Relaxed structures from a DFT study of the reaction cyclo[CCCHCHCH]* → CCHCHCHC* on Mo(110) precovered with 10.7 O per nm²

They can include metastable forms and reference structures, such as a clean host or a free molecule. Learned potentials proposed many of the starting structures, and made any amorphous part.

A slab (Mo64O12), relaxed in rev-vdW-DF2 with the first 32 atoms held:
76
Lattice="10.9074 0 0 -3.6358 10.2836 0 0 0 25" pbc="T T F"
Mo 0 0 6
Mo 2.727 0 6
Mo 5.454 0 6
Mo 8.181 0 6
Mo -0.909 2.571 6
Mo 1.818 2.571 6
Mo 4.545 2.571 6
Mo 7.272 2.571 6
Mo -1.818 5.142 6
Mo 0.909 5.142 6
Mo 3.636 5.142 6
Mo 6.363 5.142 6
Mo -2.727 7.713 6
Mo 0 7.713 6
Mo 2.727 7.713 6
Mo 5.454 7.713 6
Mo 0.909 1.285 8.226
Mo 3.636 1.285 8.226
Mo 6.363 1.285 8.226
Mo 9.089 1.285 8.226
Mo 0 3.856 8.226
Mo 2.727 3.856 8.226
Mo 5.454 3.856 8.226
Mo 8.181 3.856 8.226
Mo -0.909 6.427 8.226
Mo 1.818 6.427 8.226
Mo 4.545 6.427 8.226
Mo 7.272 6.427 8.226
Mo -1.818 8.998 8.226
Mo 0.909 8.998 8.226
Mo 3.636 8.998 8.226
Mo 6.363 8.998 8.226
Mo 2.727 0.006 10.448
Mo 1.79 2.605 10.428
Mo 4.543 2.562 10.447
Mo 3.608 5.151 10.449
Mo 5.426 0.011 10.47
Mo 8.144 0.037 10.488
Mo 10.895 0.02 10.481
Mo 7.254 2.577 10.484
Mo 9.985 2.59 10.479
Mo 6.344 5.147 10.465
Mo 9.088 5.142 10.476
Mo 0.883 5.157 10.458
Mo 0.002 7.709 10.471
Mo 2.679 7.737 10.473
Mo 5.421 7.733 10.495
Mo 8.166 7.716 10.481
Mo 3.538 1.352 12.554
Mo 2.745 3.859 12.573
Mo 5.4 4.016 12.629
Mo 4.494 6.547 12.649
Mo -1.894 8.959 12.64
Mo 0.875 1.223 12.67
Mo 8.996 1.358 12.719
Mo 8.136 3.954 12.72
Mo -0.975 6.401 12.72
Mo 1.803 6.431 12.723
Mo 7.215 6.49 12.74
Mo 3.525 9.144 12.705
Mo 6.232 9.062 12.734
Mo 6.269 1.428 12.801
Mo 0.011 3.81 12.75
Mo 0.721 8.997 12.793
O 4.861 0.391 13.819
O 3.174 7.484 13.843
O -0.402 2.158 13.886
O 7.639 2.303 13.907
O 1.511 4.732 13.853
O -1.322 4.761 13.922
O 6.737 4.843 13.889
O -2.266 7.388 13.897
O 0.448 7.388 13.902
O 5.857 7.404 13.896
O -3.17 9.893 13.859
O 4.91 10.004 13.91
